Relaxed structures from a DFT study of these cases:
- bulk monoclinic (P21/c) ZrO2; clamped to the polar phase's lattice in its (001) plane, twofold axis a along the polar phase's long axis
- bulk bcc W; stress-free
- a shorted capacitor of monoclinic (P21/c) ZrO2 (001) between W(110) electrodes; 8 cation planes thick, clamped to the polar phase's lattice, twofold axis a along the polar phase's long axis, bcc W strained to fit the film, abrupt single-domain model

They can include metastable forms, forms that only their symmetry keeps from distorting, and reference structures, such as a clean host or a free molecule. Many lattices were held, and may come from another functional. Learned potentials proposed many of the starting structures, and made any amorphous part.

A periodic stack of film and electrode (96 O, 55 W and 48 Zr atoms), relaxed in r2SCAN+rVV10 with its third lattice vector free:
199
Lattice="5.2694 0 0 0 15.1772 0 -0.7972 -5.5991 32.2991" pbc="T T T"
Zr 2.803 7.43 0.018
Zr 2.756 12.452 0.009
Zr 2.84 2.394 0.062
O 1.4 3.827 0.626
O 1.663 14.072 0.556
O 3.946 10.971 1.045
O 3.932 0.799 1.136
O 3.939 5.961 1.106
O 1.271 6.366 1.297
O 1.254 11.379 1.255
O 1.284 1.306 1.351
O 3.683 3.264 1.863
O 3.411 8.256 1.982
O 3.482 13.212 2.136
Zr 2.394 4.863 2.316
Zr 2.476 10.001 2.328
Zr 2.435 -0.225 2.359
Zr 5.024 7.111 2.649
Zr 5.069 2.006 2.719
Zr 5.068 12.144 2.701
O 0.807 8.865 2.815
O 0.986 3.65 3.142
O 0.833 13.843 3.051
O 3.944 0.468 3.749
O 3.904 5.536 3.694
O 3.927 10.589 3.703
O 1.351 6.048 3.906
O 1.401 11.082 3.927
O 1.384 0.949 3.967
O 4.35 2.802 4.612
O 4.444 7.827 4.608
O 4.494 12.812 4.739
Zr 0.232 4.492 4.934
Zr 0.232 9.554 4.904
Zr 0.227 -0.587 4.966
Zr 2.861 6.681 5.306
Zr 2.857 1.617 5.356
Zr 2.871 11.744 5.354
O 1.821 8.436 5.534
O 1.848 13.484 5.61
O 1.748 3.325 5.67
O 3.995 5.14 6.326
O 4.021 10.175 6.324
O 3.997 0.064 6.364
O 1.276 5.658 6.533
O 1.276 10.693 6.547
O 1.271 0.565 6.578
O 3.5 2.365 7.288
O 3.468 7.416 7.266
O 3.446 12.431 7.341
Zr 2.415 4.095 7.549
Zr 2.422 9.154 7.539
Zr 2.422 -0.978 7.574
Zr 5.053 6.29 7.943
Zr 5.055 1.216 7.973
Zr 5.059 11.328 7.963
O 0.856 2.951 8.236
O 0.824 8.042 8.181
O 0.82 13.076 8.219
O 3.915 4.741 8.945
O 3.914 -0.344 8.979
O 3.907 9.782 8.956
O 1.371 0.167 9.188
O 1.371 5.252 9.153
O 1.378 10.304 9.175
O 4.43 1.957 9.896
O 4.465 7.01 9.911
O 4.463 12.043 9.951
Zr 0.233 -1.381 10.189
Zr 0.231 3.692 10.16
Zr 0.227 8.757 10.169
Zr 2.871 0.815 10.584
Zr 2.864 5.886 10.559
Zr 2.864 10.933 10.591
O 1.785 2.542 10.847
O 1.838 7.653 10.792
O 1.818 12.669 10.865
O 4.011 -0.75 11.599
O 4.016 4.343 11.554
O 4.011 9.393 11.584
O 1.292 -0.232 11.808
O 1.291 4.844 11.769
O 1.267 9.91 11.808
O 3.542 1.585 12.461
O 3.443 6.604 12.519
O 3.467 11.651 12.596
Zr 2.426 -1.772 12.826
Zr 2.431 3.292 12.777
Zr 2.418 8.343 12.779
Zr -0.214 0.416 13.2
Zr -0.209 5.497 13.166
Zr -0.214 10.533 13.227
O 0.799 7.272 13.396
O 0.943 2.103 13.526
O 0.846 12.258 13.525
O 3.938 -1.14 14.227
O 3.907 3.96 14.165
O 3.889 9.004 14.204
O 1.385 -0.629 14.441
O 1.347 4.44 14.384
O 1.362 9.497 14.431
O 4.3 1.261 14.99
O 4.454 6.246 15.077
O 4.482 11.222 15.315
Zr 0.224 2.901 15.416
Zr 0.224 7.942 15.432
Zr 0.267 -2.203 15.486
Zr 2.896 0.044 15.818
Zr 2.859 5.132 15.774
Zr 2.815 10.085 15.806
O 1.806 6.87 16
O 1.878 11.827 16.155
O 1.602 1.638 16.278
O 4.023 -1.459 16.837
O 4.008 3.602 16.781
O 4.04 8.708 16.877
O 1.354 -1.056 17.031
O 1.361 4.106 16.995
O 1.348 9.114 17.09
O 3.893 1.081 17.506
O 3.636 6.015 17.573
Zr 2.494 -2.522 18.12
Zr 2.452 2.512 18.073
Zr 2.538 7.632 18.123
Zr -0.066 -0.139 18.293
Zr -0.187 4.816 18.296
Zr -0.125 9.97 18.331
O 3.232 10.807 18.373
O 0.529 11.889 18.526
O 1.047 6.385 18.661
O 1.706 0.776 18.844
O 0.469 3.001 19.194
O 4.001 -1.531 19.476
O 3.291 3.955 19.467
W 0.29 -3.102 20.581
W 3.013 10.544 20.648
W 1.039 6.579 20.686
W 2.005 0.934 20.837
W 4.417 2.304 20.788
W 2.505 -1.776 20.949
W 1.542 3.773 20.87
W 3.532 7.909 20.855
W 0.676 9.281 20.864
W -0.455 -0.303 21.049
W 3.872 5.268 20.976
W 1.551 -3.819 22.968
W 3.949 -2.48 23.004
W 0.565 1.747 23.021
W 2.956 3.088 23.005
W 0.084 4.493 22.989
W 2.473 5.864 23.025
W 2.031 8.608 23.004
W 4.426 10.029 22.96
W 1.042 -1.066 23.057
W 3.429 0.351 23.078
W -0.367 7.254 23.054
W 0.113 -3.133 25.211
W 2.514 -1.76 25.208
W -0.382 -0.349 25.218
W 1.992 1.064 25.229
W 4.392 2.435 25.224
W 3.912 5.167 25.228
W 1.044 6.544 25.23
W 3.458 7.935 25.202
W 0.591 9.315 25.206
W 2.972 10.673 25.184
W 1.532 3.811 25.25
W 1.546 -3.784 27.427
W 3.939 -2.444 27.416
W 1.077 -1.047 27.358
W 3.465 0.369 27.381
W 0.559 1.786 27.432
W 2.477 5.873 27.429
W -0.397 7.227 27.379
W 2.031 8.618 27.405
W 4.417 9.987 27.445
W 2.956 3.123 27.469
W 0.079 4.453 27.475
W -0.306 -0.396 29.386
W 2.003 1.081 29.49
W 0.634 9.214 29.456
W 2.957 -4.471 29.562
W 0.087 -2.999 29.647
W 2.498 -1.629 29.604
W 3.831 5.2 29.572
W 0.975 6.573 29.574
W 3.463 7.906 29.744
W 1.493 3.939 29.792
W 4.218 2.4 29.862
O 1.209 -4.647 30.965
O 0.496 0.846 30.955
O 4.03 -3.697 31.236
O 2.798 -1.472 31.595
O 3.456 8.093 31.772
O 3.975 2.593 31.918
Zr -0.586 -5.509 32.135
Zr -0.704 -0.548 32.139
O 1.27 3.681 32.062
Zr -0.647 4.514 32.106

A periodic stack of film and electrode (96 O, 55 W and 48 Zr atoms), relaxed in r2SCAN+rVV10 with its third lattice vector free:
199
Lattice="5.2694 0 0 0 15.1772 0 1.7943 -2.5584 31.8005" pbc="T T T"
Zr 4.993 10.078 0
Zr 5.123 15.065 0.018
O 3.347 6.053 0.637
O 3.428 0.981 0.74
O 0.79 1.54 0.745
O 0.709 6.635 0.686
O 3.38 11.115 0.812
O 0.775 11.662 0.751
O 3.991 3.587 1.102
O 1.341 4.041 1.071
O 3.951 8.628 1.164
O 1.321 9.088 1.198
O 4.031 13.693 1.195
O 1.414 14.129 1.183
Zr 2.715 5.005 2.435
Zr 2.758 -0.065 2.507
Zr 5.362 2.608 2.46
Zr 5.356 7.68 2.486
Zr 2.721 10.037 2.523
Zr 5.394 12.694 2.505
O 4.524 0.933 3.222
O 1.876 1.625 3.201
O 4.493 5.972 3.154
O 1.864 6.677 3.181
O 4.516 11.024 3.237
O 1.881 11.723 3.252
O 3.773 3.618 3.686
O 1.144 3.993 3.68
O 3.791 8.654 3.737
O 1.152 9.036 3.748
O 3.8 13.728 3.744
O 1.165 14.103 3.737
Zr 5.058 -0.084 5.04
Zr 2.416 2.62 5.013
Zr 5.039 4.976 4.999
Zr 2.405 7.672 5.035
Zr 5.049 10.037 5.054
Zr 2.421 12.743 5.051
O 3.273 0.913 5.715
O 0.646 1.633 5.718
O 3.269 5.959 5.697
O 0.624 6.686 5.697
O 3.271 11.022 5.733
O 0.638 11.749 5.737
O 3.989 3.6 6.26
O 1.35 4.004 6.258
O 3.978 8.65 6.287
O 1.348 9.048 6.289
O 3.989 13.723 6.292
O 1.354 14.119 6.29
Zr 2.744 -0.071 7.572
Zr 5.382 2.627 7.559
Zr 2.743 4.973 7.557
Zr 5.372 7.671 7.569
Zr 2.738 10.032 7.575
Zr 5.377 12.739 7.579
O 4.531 0.907 8.236
O 1.89 1.647 8.244
O 4.523 5.951 8.234
O 1.894 6.696 8.223
O 4.525 11.014 8.243
O 1.893 11.758 8.245
O 3.811 3.596 8.82
O 1.178 4.005 8.825
O 3.808 8.652 8.827
O 1.172 9.052 8.824
O 3.81 13.724 8.827
O 1.175 14.123 8.825
Zr 5.05 -0.069 10.103
Zr 2.411 2.633 10.112
Zr 5.042 4.969 10.109
Zr 2.409 7.672 10.103
Zr 5.045 10.03 10.101
Zr 2.414 12.745 10.1
O 0.613 6.71 10.74
O 0.619 11.768 10.75
O 3.253 0.895 10.75
O 0.625 1.659 10.77
O 3.253 5.939 10.756
O 3.257 11.01 10.76
O 3.976 3.588 11.378
O 1.339 4.012 11.392
O 3.975 8.649 11.362
O 1.338 9.06 11.36
O 3.975 13.722 11.361
O 1.345 14.126 11.356
Zr 2.748 -0.067 12.629
Zr 5.383 7.669 12.632
Zr 2.749 10.024 12.623
Zr 5.378 12.742 12.611
Zr 5.399 2.631 12.659
Zr 2.765 4.984 12.655
O 4.57 0.861 13.239
O 4.577 5.907 13.243
O 1.935 6.748 13.227
O 1.936 1.686 13.268
O 4.536 11.004 13.262
O 1.896 11.769 13.255
O 1.193 -1.055 13.882
O 3.855 3.576 13.935
O 3.821 8.641 13.9
O 1.184 9.079 13.903
O 3.827 13.701 13.91
O 1.221 4.032 13.972
Zr 5.04 -0.113 15.126
Zr 2.393 12.689 15.13
Zr 2.412 2.653 15.196
Zr 5.04 4.985 15.193
Zr 2.371 7.728 15.153
Zr 5.017 10.048 15.153
O 3.288 0.89 15.713
O 5.898 1.664 15.705
O 3.216 5.948 15.66
O 5.864 6.753 15.663
O 3.198 10.954 15.737
O 5.845 11.766 15.79
O 1.319 -1.154 16.419
O 3.903 3.667 16.494
O 3.928 8.631 16.473
O 1.239 9.132 16.488
O 3.901 13.752 16.498
O 1.274 3.955 16.633
Zr 2.66 -0.08 17.637
Zr 5.236 2.488 17.622
Zr 2.724 5.142 17.619
Zr 5.387 7.707 17.665
Zr 2.784 9.885 17.726
Zr 5.329 12.804 17.68
O 4.727 5.801 18.01
O 2.083 7.057 17.975
O 5.961 0.612 18.08
O 3.275 1.803 18.137
O 4.088 11.322 18.198
O 1.435 11.387 18.594
W 5.935 0.309 20.08
W 3.154 1.757 20.143
W 4.868 5.773 20.063
W 2.093 7.292 20.062
W 4.028 11.393 20.245
W 1.284 12.777 20.246
W 3.603 -1.038 20.274
W 4.415 8.634 20.261
W 1.49 9.993 20.253
W 5.48 3.118 20.392
W 2.564 4.476 20.372
W 4.996 -1.719 22.413
W 2.111 -0.34 22.397
W 4.513 1.013 22.422
W 1.634 2.365 22.422
W 4.022 3.796 22.424
W 6.412 5.222 22.407
W 3.532 6.569 22.385
W 5.92 7.915 22.368
W 3.03 9.31 22.404
W 5.447 10.705 22.421
W 2.573 12.064 22.432
W 3.52 -1.038 24.612
W 5.927 0.332 24.611
W 3.081 1.712 24.594
W 5.48 3.099 24.603
W 2.598 4.478 24.586
W 4.983 5.872 24.566
W 2.112 7.262 24.581
W 4.493 8.631 24.602
W 1.604 9.992 24.626
W 4.004 11.382 24.637
W 6.394 12.758 24.632
W 4.924 -1.725 26.83
W 2.094 -0.334 26.804
W 4.499 1.027 26.818
W 1.637 2.402 26.825
W 4.049 3.78 26.768
W 6.468 5.161 26.76
W 3.567 6.543 26.766
W 5.936 7.923 26.795
W 2.52 12.055 26.832
W 3.063 9.33 26.856
W 5.421 10.662 26.879
W 5.025 5.734 28.839
W 5.49 3.161 28.93
W 2.233 7.264 28.881
W 6.236 12.824 28.928
W 3.309 -1.02 28.998
W 5.881 0.225 29.044
W 3.152 1.85 28.974
W 2.572 4.47 29.011
W 3.898 11.447 28.994
W 4.666 8.458 29.062
W 1.658 9.802 29.076
O 2.432 0.545 30.363
O 5.028 1.648 30.391
O 2.392 5.995 30.534
O 5.361 11.75 30.496
O 4.964 6.865 30.566
O 2.618 10.88 30.591
Zr 6.804 2.481 31.738
Zr 4.151 5.186 31.739
Zr 4.216 0.003 31.767
Zr 4.283 10.157 31.773
